Relaxed surfaces of AlFe7B6 (Pmma)

Miller indices refer to the conventional cell with roughly a = 2.9 Å, b = 2.9 Å, c = 28.9 Å. A slab's termination, or an adsorbate's site, needn't be the most stable one. Unless it was free, the lattice is the bulk crystal's, which may come from another functional.

A (001) slab with Al2B6Fe6 beyond the crystal's formula (Al4B18Fe20, net moment 39.6 μB), relaxed in r2SCAN:
42
Lattice="2.8811 0 0 0 2.9063 0 0 0 56.4888" pbc="T T F"
Al 0 0.727 7.053
Fe 1.441 2.18 8.661
B 0 0.727 9.313
B 0 2.18 10.295
Fe 1.441 0.727 10.915
Fe 0 2.18 12.503
B 1.441 0.727 13.108
B 1.441 2.18 14.121
Fe 0 0.727 14.733
Fe 1.441 2.18 16.311
B 0 0.727 16.943
B 0 2.18 17.926
Fe 1.441 0.727 18.55
Al 0 2.18 20.162
Fe 1.441 0.727 21.765
B 0 2.18 22.398
B 0 0.727 23.374
Fe 1.441 2.18 24.05
Fe 0 0.727 25.569
Fe 1.441 2.18 27.075
B 0 0.727 27.746
B 0 2.18 28.742
Fe 1.441 0.727 29.414
Fe 0 2.18 30.92
Fe 1.441 0.727 32.438
B 0 2.18 33.115
B 0 0.727 34.091
Fe 1.441 2.18 34.723
Al 0 0.727 36.326
Fe 1.441 2.18 37.939
B 0 0.727 38.562
B 0 2.18 39.546
Fe 1.441 0.727 40.177
Fe 0 2.18 41.756
B 1.441 0.727 42.367
B 1.441 2.18 43.38
Fe 0 0.727 43.986
Fe 1.441 2.18 45.574
B 0 0.727 46.194
B 0 2.18 47.176
Fe 1.441 0.727 47.828
Al 0 2.18 49.436

A (001) slab with AlB6Fe5 beyond the crystal's formula (Al6B36Fe40, net moment 79.3 μB), relaxed in r2SCAN:
82
Lattice="2.8811 0 0 0 5.8126 0 0 0 56.4888" pbc="T T F"
Al 0 0.724 7.083
Fe 1.441 2.179 8.713
Fe 1.441 5.081 8.713
B 0 3.63 9.206
B 0 0.724 9.303
B 0 2.185 10.269
B 0 5.075 10.269
Fe 1.441 0.724 10.938
Fe 1.441 3.63 10.909
Fe 0 2.183 12.484
Fe 0 5.077 12.484
B 1.441 0.724 13.107
B 1.441 3.63 13.107
B 1.441 2.177 14.117
B 1.441 5.083 14.117
Fe 0 0.724 14.722
Fe 0 3.63 14.723
Fe 1.441 2.177 16.31
Fe 1.441 5.084 16.31
B 0 0.724 16.938
B 0 3.631 16.938
B 0 2.178 17.922
B 0 5.084 17.922
Fe 1.441 0.725 18.547
Fe 1.441 3.631 18.547
Al 0 2.178 20.158
Al 0 5.084 20.158
Fe 1.441 0.725 21.762
Fe 1.441 3.632 21.762
B 0 2.179 22.395
B 0 5.085 22.395
B 0 0.726 23.371
B 0 3.632 23.371
Fe 1.441 2.179 24.048
Fe 1.441 5.085 24.048
Fe 0 0.726 25.567
Fe 0 3.632 25.567
Fe 1.441 2.18 27.074
Fe 1.441 5.086 27.074
B 0 0.727 27.746
B 0 3.633 27.746
B 0 2.18 28.743
B 0 5.086 28.743
Fe 1.441 0.727 29.414
Fe 1.441 3.633 29.414
Fe 0 2.18 30.922
Fe 0 5.087 30.922
Fe 1.441 0.727 32.441
Fe 1.441 3.634 32.441
B 0 2.181 33.118
B 0 5.087 33.118
B 0 0.728 34.094
B 0 3.634 34.094
Fe 1.441 2.181 34.726
Fe 1.441 5.087 34.726
Al 0 0.728 36.33
Al 0 3.634 36.33
Fe 1.441 2.182 37.942
Fe 1.441 5.088 37.942
B 0 0.729 38.567
B 0 3.635 38.567
B 0 2.182 39.551
B 0 5.088 39.551
Fe 1.441 0.729 40.179
Fe 1.441 3.635 40.179
Fe 0 2.182 41.766
Fe 0 5.089 41.767
B 1.441 0.729 42.372
B 1.441 3.635 42.372
B 1.441 2.182 43.382
B 1.441 5.089 43.381
Fe 0 0.735 44.005
Fe 0 3.63 44.005
Fe 1.441 2.182 45.58
Fe 1.441 5.089 45.551
B 0 0.737 46.22
B 0 3.628 46.22
B 0 5.089 47.186
B 0 2.182 47.283
Fe 1.441 0.731 47.775
Fe 1.441 3.634 47.775
Al 0 5.089 49.405

A (001) slab with Al3B4Fe5 beyond the crystal's formula (Al8B34Fe40, net moment 79.3 μB), relaxed in r2SCAN:
82
Lattice="4.0923 0 0 0.0357 4.0922 0 0 0 56.4888" pbc="T T F"
Al 2.579 2.557 7.12
Al 0.515 0.51 7.39
Fe 2.561 0.511 8.744
Fe 0.533 2.557 8.744
B 2.579 2.557 9.321
B 1.511 1.497 10.263
B 3.648 3.616 10.263
Fe 3.602 1.525 10.911
Fe 1.557 3.588 10.911
Fe 1.547 1.534 12.47
Fe 3.612 3.58 12.47
B 3.593 1.534 13.1
B 1.565 3.58 13.1
B 2.562 0.511 14.107
B 0.533 2.557 14.107
Fe 0.515 0.511 14.714
Fe 2.579 2.557 14.716
Fe 2.562 0.511 16.303
Fe 0.533 2.557 16.303
B 0.515 0.511 16.933
B 2.579 2.557 16.933
B 1.547 1.534 17.916
B 3.611 3.58 17.916
Fe 3.594 1.534 18.542
Fe 1.565 3.58 18.542
Al 1.548 1.534 20.154
Al 3.612 3.58 20.154
Fe 3.594 1.534 21.758
Fe 1.566 3.58 21.758
B 1.548 1.534 22.391
B 3.612 3.58 22.391
B 0.516 0.511 23.368
B 2.58 2.557 23.368
Fe 2.562 0.511 24.045
Fe 0.534 2.557 24.045
Fe 0.516 0.511 25.565
Fe 2.58 2.558 25.565
Fe 2.562 0.512 27.073
Fe 0.534 2.558 27.073
B 0.516 0.511 27.746
B 2.58 2.558 27.746
B 1.548 1.535 28.743
B 3.612 3.581 28.743
Fe 3.594 1.535 29.416
Fe 1.566 3.581 29.416
Fe 1.548 1.535 30.924
Fe 3.612 3.581 30.924
Fe 3.594 1.535 32.443
Fe 1.566 3.581 32.443
B 1.548 1.535 33.121
B 3.612 3.581 33.121
B 0.516 0.512 34.098
B 2.58 2.558 34.098
Fe 2.562 0.512 34.73
Fe 0.534 2.558 34.73
Al 0.516 0.512 36.335
Al 2.58 2.558 36.335
Fe 2.563 0.512 37.947
Fe 0.534 2.558 37.947
B 0.517 0.512 38.573
B 2.581 2.558 38.573
B 1.549 1.535 39.556
B 3.613 3.581 39.556
Fe 3.595 1.535 40.186
Fe 1.566 3.581 40.186
Fe 1.549 1.535 41.773
Fe 3.613 3.581 41.775
B 3.595 1.535 42.382
B 1.566 3.581 42.382
B 2.563 0.512 43.388
B 0.535 2.558 43.388
Fe 0.516 0.512 44.019
Fe 2.581 2.558 44.019
Fe 2.571 0.504 45.578
Fe 0.526 2.567 45.578
B 0.48 0.476 46.226
B 2.617 2.595 46.225
B 1.549 1.535 47.168
Fe 3.595 1.536 47.745
Fe 1.567 3.582 47.745
Al 3.613 3.582 49.099
Al 1.549 1.535 49.369
